Relaxed crystal structures

MnTaN2 (Cmcm), relaxed in r2SCAN:
{"group": "Cmcm", "cell": {"a": 2.926, "b": 5.227, "c": 10.847}, "sites": [["Mn", "4a", 0, 0, 0], ["Ta", "4c", 0, 0.0718, 0.25], ["N", "8f", 0, 0.4034, 0.1264]]}

MnReN2 (P63/mmc), relaxed in r2SCAN:
{"group": "P6_3/mmc", "cell": {"a": 2.833, "c": 12.776}, "sites": [["Mn", "2a", 0, 0, 0], ["Re", "2d", "-1/3", "1/3", 0.25], ["N", "4e", 0, 1, 0.154]]}

MnCu3 (P63/mmc), relaxed in r2SCAN:
{"group": "P6_3/mmc", "cell": {"a": 2.596, "c": 16.673}, "sites": [["Mn", "2a", 0, 0, 0], ["Cu", "4f", "1/3", "2/3", 0.1281], ["Cu", "2d", "2/3", "1/3", 0.25]]}

Mn3Os (Cmcm), relaxed in r2SCAN:
{"group": "Cmcm", "cell": {"a": 5.691, "b": 8.929, "c": 4.331}, "sites": [["Mn", "4c", 0, 0.1648, 0.25], ["Mn", "8g", 0.24, 0.8985, 0.25], ["Os", "4c", 0, 0.6379, 0.25]]}

MnOs3 (P63/mmc), relaxed in r2SCAN:
{"group": "P6_3/mmc", "cell": {"a": 2.735, "c": 17.153}, "sites": [["Mn", "2a", 0, 0, 0], ["Os", "4f", "1/3", "2/3", 0.1257], ["Os", "2b", 0, 0, 0.25]]}

Mn2Os (Cmcm), relaxed in r2SCAN:
{"group": "Cmcm", "cell": {"a": 2.777, "b": 4.721, "c": 12.714}, "sites": [["Mn", "8f", 0, 0.2071, 0.0861], ["Os", "4c", 0, 0.8636, 0.25]]}

MnOs (P63/mmc), relaxed in r2SCAN:
{"group": "P6_3/mmc", "cell": {"a": 2.72, "c": 8.476}, "sites": [["Mn", "2a", 0, 0, 0], ["Os", "2c", "1/3", "2/3", 0.25]]}

MnOs3 (P-6m2), relaxed in r2SCAN:
{"group": "P-6m2", "cell": {"a": 2.736, "c": 8.618}, "sites": [["Mn", "1a", 0, 0, 0], ["Os", "2h", "1/3", "2/3", 0.2533], ["Os", "1b", 0, 0, 0.5]]}

MnOs3 (Pmma), relaxed in r2SCAN:
{"group": "Pmma", "cell": {"a": 4.306, "b": 2.739, "c": 9.274}, "sites": [["Mn", "2e", 0.25, 0, 0.0872], ["Os", "2f", 0.25, 0.5, 0.3297], ["Os", "2e", 0.25, 0, 0.587], ["Os", "2f", 0.25, 0.5, 0.8388]]}
